Relaxed point defects in Ti4NC3 (R-3m)

Each is one defect in a periodic cell, named by the atoms that it adds and removes. Nearby atoms may have rearranged, and its site needn't be the most stable one. Unless it was free, the lattice is the bulk crystal's, which may come from another functional.

Cu in place of one Ti atom (C36CuN12Ti47), relaxed in r2SCAN:
96
Lattice="9.1336 5.2733 0 0 -10.5466 0 3.0445 -3.5155 -9.9355" pbc="T T T"
N 3.055 -8.783 -9.934
N 6.089 -3.528 -9.934
Ti 3.044 -12.304 -8.673
Ti 4.576 -9.633 -8.675
Ti 7.602 -9.634 -8.676
Ti 3.078 -7.039 -8.675
Ti 9.1 -7.04 -8.675
Ti 4.59 -4.418 -8.674
Ti 7.586 -4.419 -8.674
Ti 10.652 -4.396 -8.677
Ti 6.088 -1.754 -8.677
Ti 9.133 -1.757 -8.675
Ti 10.659 0.877 -8.677
Cu 6.089 -7.031 -8.281
C 3.041 -10.551 -7.495
C 6.089 -10.536 -7.493
C 4.508 -7.944 -7.461
C 7.67 -7.944 -7.461
C 10.662 -7.911 -7.495
C 3.054 -5.279 -7.491
C 9.124 -5.279 -7.492
C 6.089 -5.205 -7.46
C 4.565 -2.631 -7.495
C 7.614 -2.631 -7.496
C 10.65 -2.638 -7.496
C 9.138 -0.005 -7.496
Ti 3.044 -8.792 -6.198
Ti 6.089 -8.79 -6.208
Ti 4.564 -6.151 -6.207
Ti 7.611 -6.15 -6.207
Ti 10.654 -6.155 -6.204
Ti 3.046 -3.515 -6.203
Ti 6.088 -3.513 -6.198
Ti 9.132 -3.515 -6.206
Ti 4.566 -0.878 -6.205
Ti 7.614 -0.876 -6.205
Ti 10.658 -0.88 -6.205
Ti 9.135 1.758 -6.199
C 4.566 -9.673 -4.967
C 3.04 -7.032 -4.965
C 6.088 -7.031 -4.982
C 9.137 -7.028 -4.965
C 1.526 -4.395 -4.969
C 4.562 -4.391 -4.964
C 7.614 -4.39 -4.967
C 10.653 -4.397 -4.972
C 3.045 -1.759 -4.97
C 6.091 -1.755 -4.971
C 9.135 -1.758 -4.973
C 7.613 0.875 -4.968
Ti 3.045 -10.557 -3.734
Ti 1.523 -7.913 -3.739
Ti 4.565 -7.914 -3.739
Ti 7.61 -7.907 -3.739
Ti 3.049 -5.278 -3.731
Ti 6.081 -5.268 -3.735
Ti 9.126 -5.275 -3.738
Ti 1.523 -2.636 -3.731
Ti 4.567 -2.635 -3.731
Ti 7.615 -2.633 -3.738
Ti 6.093 0.005 -3.739
Ti 9.142 0.003 -3.735
C 3.044 -8.806 -2.457
C 1.522 -6.154 -2.454
C 4.566 -6.153 -2.457
C 7.597 -6.143 -2.459
C 6.09 -3.514 -2.455
C 9.134 -3.515 -2.451
C 1.522 -0.878 -2.454
C 4.568 -0.88 -2.454
C 7.627 -0.871 -2.456
C 6.089 1.757 -2.454
C 9.133 1.759 -2.455
C 3.044 -3.515 -2.441
Ti 1.52 -9.678 -1.269
Ti 3.046 -7.038 -1.267
Ti 6.08 -7.029 -1.269
Ti 7.603 -4.388 -1.268
Ti 6.094 -1.754 -1.268
Ti 9.144 -1.755 -1.265
Ti 4.569 0.87 -1.269
Ti 7.62 0.887 -1.269
Ti 9.128 3.517 -1.267
Ti 1.544 -4.383 -1.233
Ti 4.547 -4.383 -1.233
Ti 3.045 -1.783 -1.228
N 3.044 -5.353 -0.078
N 1.454 -2.597 -0.078
N 4.634 -2.597 -0.078
N 1.522 -7.922 -0.009
N 6.078 -5.267 0.001
N 9.123 -5.268 -0.008
N 7.621 -2.63 -0.009
N 6.1 0.006 -0.009
N 4.567 2.625 -0.01
N 7.602 2.643 -0.01

Cu in place of one C atom (C35CuN12Ti48), relaxed in r2SCAN:
96
Lattice="9.1336 5.2733 0 0 -10.5466 0 3.0445 -3.5155 -9.9355" pbc="T T T"
N 9.133 -8.786 -9.927
N 12.176 -8.788 -9.934
N 9.138 -3.508 -9.934
N 7.614 -0.881 -9.927
N 10.655 -0.876 -9.927
Ti 3.051 -12.303 -8.674
Ti 4.543 -9.669 -8.702
Ti 7.642 -9.674 -8.693
Ti 9.155 -7.053 -8.692
Ti 3.025 -7.047 -8.692
Ti 6.089 -7.028 -8.665
Ti 4.58 -4.367 -8.703
Ti 7.608 -4.372 -8.702
Ti 10.657 -4.398 -8.685
Ti 6.095 -1.752 -8.674
Ti 9.136 -1.753 -8.663
Ti 10.657 0.877 -8.676
C 6.092 -10.565 -7.497
C 3.045 -10.548 -7.489
C 4.567 -7.907 -7.49
C 7.615 -7.908 -7.493
C 10.662 -7.909 -7.49
C 3.029 -5.262 -7.497
C 6.092 -5.27 -7.491
C 9.154 -5.263 -7.496
C 4.57 -2.632 -7.49
C 7.616 -2.633 -7.49
C 10.656 -2.636 -7.49
C 9.138 -0.001 -7.491
Ti 6.092 -8.945 -6.32
Ti 4.434 -6.072 -6.322
Ti 7.751 -6.073 -6.321
Ti 3.057 -8.781 -6.194
Ti 10.683 -6.146 -6.203
Ti 3.031 -3.496 -6.203
Ti 6.092 -3.527 -6.194
Ti 9.152 -3.496 -6.201
Ti 4.56 -0.9 -6.203
Ti 7.621 -0.901 -6.199
Ti 10.635 -0.873 -6.199
Ti 9.126 1.765 -6.189
C 1.525 -9.666 -4.967
C 4.572 -9.665 -4.967
C 3.049 -7.031 -4.967
Cu 6.092 -7.03 -4.967
C 9.135 -7.028 -4.967
C 1.525 -4.393 -4.967
C 4.572 -4.396 -4.968
C 7.612 -4.394 -4.966
C 3.047 -1.756 -4.968
C 6.092 -1.756 -4.967
C 9.136 -1.756 -4.966
C 7.611 0.883 -4.966
Ti 3.031 -10.563 -3.732
Ti 1.5 -7.914 -3.731
Ti 3.058 -5.277 -3.745
Ti 9.126 -5.278 -3.74
Ti 1.548 -2.639 -3.735
Ti 4.562 -2.612 -3.735
Ti 7.623 -2.613 -3.73
Ti 6.091 0.014 -3.74
Ti 9.153 -0.017 -3.731
Ti 4.432 -7.987 -3.613
Ti 7.749 -7.987 -3.612
Ti 6.092 -5.114 -3.614
C 3.03 -8.796 -2.437
C 1.521 -6.151 -2.443
C 4.569 -6.151 -2.441
C 7.616 -6.152 -2.443
C 3.045 -3.512 -2.443
C 6.092 -3.494 -2.437
C 9.138 -3.511 -2.444
C 1.527 -0.877 -2.444
C 4.567 -0.88 -2.443
C 7.614 -0.881 -2.444
C 9.154 1.75 -2.437
C 6.091 1.758 -2.443
Ti 6.095 -7.031 -1.269
Ti 1.527 -4.389 -1.257
Ti 3.048 -1.759 -1.271
Ti 6.088 -1.76 -1.26
Ti 9.133 -1.756 -1.26
Ti 1.527 -9.661 -1.249
Ti 3.029 -7.006 -1.242
Ti 4.541 -4.385 -1.241
Ti 7.64 -4.39 -1.232
Ti 4.575 0.86 -1.232
Ti 7.604 0.854 -1.23
Ti 9.158 3.535 -1.242
N 1.523 -7.913 0.001
N 0.007 -5.271 0
N 3.05 -5.273 -0.006
N 1.528 -2.637 -0.007
N 4.569 -2.632 -0.007
N 7.616 -2.631 0.001
N 3.045 -0.005 0.001

Cu in place of one N atom (C36CuN11Ti48), relaxed in r2SCAN:
96
Lattice="9.1336 5.2733 0 0 -10.5466 0 3.0445 -3.5155 -9.9355" pbc="T T T"
N 10.65 -6.138 -9.934
Cu 3.047 -3.514 -9.934
N 6.109 -3.513 -9.934
N 9.136 -3.514 -9.934
N 10.65 -0.893 -9.934
Ti 7.587 -9.666 -8.677
Ti 4.584 -9.644 -8.678
Ti 6.105 -7.054 -8.679
Ti 3.047 -7.013 -8.66
Ti 9.152 -7.038 -8.66
Ti 7.641 -4.392 -8.677
Ti 10.646 -4.37 -8.677
Ti 6.078 -1.764 -8.66
Ti 9.124 -1.78 -8.678
Ti 3.048 -12.139 -8.593
Ti 4.712 -4.476 -8.593
Ti 10.517 0.798 -8.594
C 3.046 -10.513 -7.464
C 6.091 -10.545 -7.483
C 4.57 -7.907 -7.483
C 7.615 -7.908 -7.483
C 10.655 -7.907 -7.491
C 3.047 -5.275 -7.492
C 6.12 -5.287 -7.465
C 9.137 -5.272 -7.482
C 4.571 -2.634 -7.492
C 7.613 -2.637 -7.482
C 10.658 -2.636 -7.482
C 9.109 -0.015 -7.465
Ti 3.047 -8.778 -6.197
Ti 6.089 -8.788 -6.197
Ti 4.569 -6.166 -6.186
Ti 7.624 -6.156 -6.192
Ti 10.646 -6.142 -6.179
Ti 3.05 -3.516 -6.222
Ti 6.106 -3.509 -6.183
Ti 9.136 -3.515 -6.192
Ti 4.583 -0.87 -6.185
Ti 7.605 -0.88 -6.198
Ti 10.657 -0.889 -6.185
Ti 9.124 1.764 -6.183
C 1.524 -9.665 -4.967
C 4.571 -9.664 -4.967
C 3.048 -7.025 -4.966
C 6.096 -7.03 -4.968
C 9.139 -7.031 -4.966
C 1.525 -4.395 -4.966
C 4.567 -4.392 -4.966
C 7.616 -4.394 -4.967
C 3.044 -1.755 -4.967
C 6.088 -1.756 -4.965
C 9.135 -1.761 -4.968
C 7.612 0.878 -4.967
Ti 3.06 -10.55 -3.751
Ti 6.078 -5.277 -3.75
Ti 1.537 -2.644 -3.755
Ti 1.526 -7.897 -3.749
Ti 4.578 -7.906 -3.736
Ti 7.6 -7.916 -3.749
Ti 3.048 -5.27 -3.742
Ti 9.133 -5.27 -3.711
Ti 4.56 -2.63 -3.742
Ti 7.615 -2.62 -3.748
Ti 6.094 0.002 -3.736
Ti 9.137 -0.008 -3.737
C 3.074 -8.771 -2.469
C 1.525 -6.15 -2.452
C 4.57 -6.149 -2.452
C 3.047 -3.514 -2.452
C 6.063 -3.499 -2.468
C 4.568 -0.878 -2.451
C 7.613 -0.878 -2.451
C 9.137 1.727 -2.469
C 6.092 1.759 -2.451
C 7.612 -6.152 -2.442
C 9.136 -3.511 -2.442
C 1.528 -0.879 -2.443
Ti 1.667 -9.584 -1.34
Ti 3.059 -7.006 -1.255
Ti 6.105 -7.022 -1.274
Ti 1.538 -4.415 -1.257
Ti 4.543 -4.394 -1.257
Ti 7.472 -4.311 -1.34
Ti 9.136 -1.773 -1.274
Ti 3.032 -1.748 -1.274
Ti 6.078 -1.732 -1.255
Ti 4.596 0.88 -1.257
Ti 7.599 0.858 -1.256
Ti 9.135 3.354 -1.341
N 1.533 -7.893 0.001
N 0.003 -5.272 0.001
N 3.047 -5.272 0
N 6.075 -5.273 0
N 1.533 -2.648 0.001
N 4.569 -2.635 0.001
N 4.569 2.638 0.001
